Relaxed structures from a DFT study of a free-standing (101) film of 5 cation layers cut from tetragonal (P42/nmc) ZrO2; indexed on a 3.6 × 3.6 × 5.2 Å cell, with 1 HF taken up on each face per 45 Å² cell

They can include metastable forms, forms that only their symmetry keeps from distorting, and reference structures, such as a clean host or a free molecule. Many lattices were held, and may come from another functional. Learned potentials proposed many of the starting structures, and made any amorphous part.

A film (2 F, 2 H, 40 O and 20 Zr atoms), relaxed in r2SCAN+rVV10:
64
Lattice="7.1895 0 0 3.5947 6.3247 0 0 0 29.9" pbc="T T F"
F 5.65 1.372 7.017
H 7.172 0.299 7.147
O 4.097 6.312 7.902
O 3.503 0.207 8.356
O 8.951 3.691 8.396
O 5.421 3.711 8.486
Zr 5.273 1.499 8.93
Zr 7.198 4.609 8.999
Zr 3.588 4.546 9.126
Zr 1.814 1.36 9.163
O 7.147 2.113 9.661
O 3.576 2.397 9.654
O 9.193 5.924 9.836
O 5.234 5.833 10.029
O 7.264 4.431 11.026
O 3.532 4.404 11.192
O 5.343 1.646 11.445
O 1.819 1.684 11.358
Zr 7.165 2.527 11.947
Zr 8.997 5.711 11.93
Zr 3.592 2.524 12.035
Zr 5.372 5.692 12.055
O 3.579 0.197 12.592
O 7.188 0.263 12.586
O 5.435 3.803 12.86
O 8.929 3.816 12.885
O 3.595 2.363 14.076
O 7.17 2.36 14.055
O 8.987 5.948 14.357
O 5.376 5.954 14.371
Zr 7.167 0.502 14.946
Zr 8.967 3.663 14.935
Zr 3.6 0.465 14.969
Zr 5.4 3.625 14.958
O 3.596 4.498 15.533
O 7.175 4.505 15.546
O 1.78 1.766 15.827
O 5.393 1.768 15.849
O 3.635 0.312 17.019
O 7.13 0.325 17.044
O 5.379 3.866 17.318
O 8.986 3.931 17.312
Zr 3.601 4.761 17.849
Zr 1.786 1.603 17.869
Zr 5.401 1.601 17.957
Zr 7.165 4.742 17.974
O 3.558 2.446 18.544
O 7.223 2.48 18.462
O 5.437 6.048 18.712
O 8.894 6.023 18.879
O 3.735 4.62 19.875
O 6.965 4.528 20.067
O 1.803 1.731 20.249
O 5.417 2.016 20.245
Zr 3.562 2.771 20.741
Zr 5.383 5.906 20.779
Zr 8.961 5.844 20.906
Zr 7.293 2.627 20.971
O 7.145 0.418 21.417
O 3.613 0.435 21.51
O 9.061 3.921 21.548
O 4.869 4.144 22.004
H 5.395 3.827 22.753
F 6.911 2.758 22.883
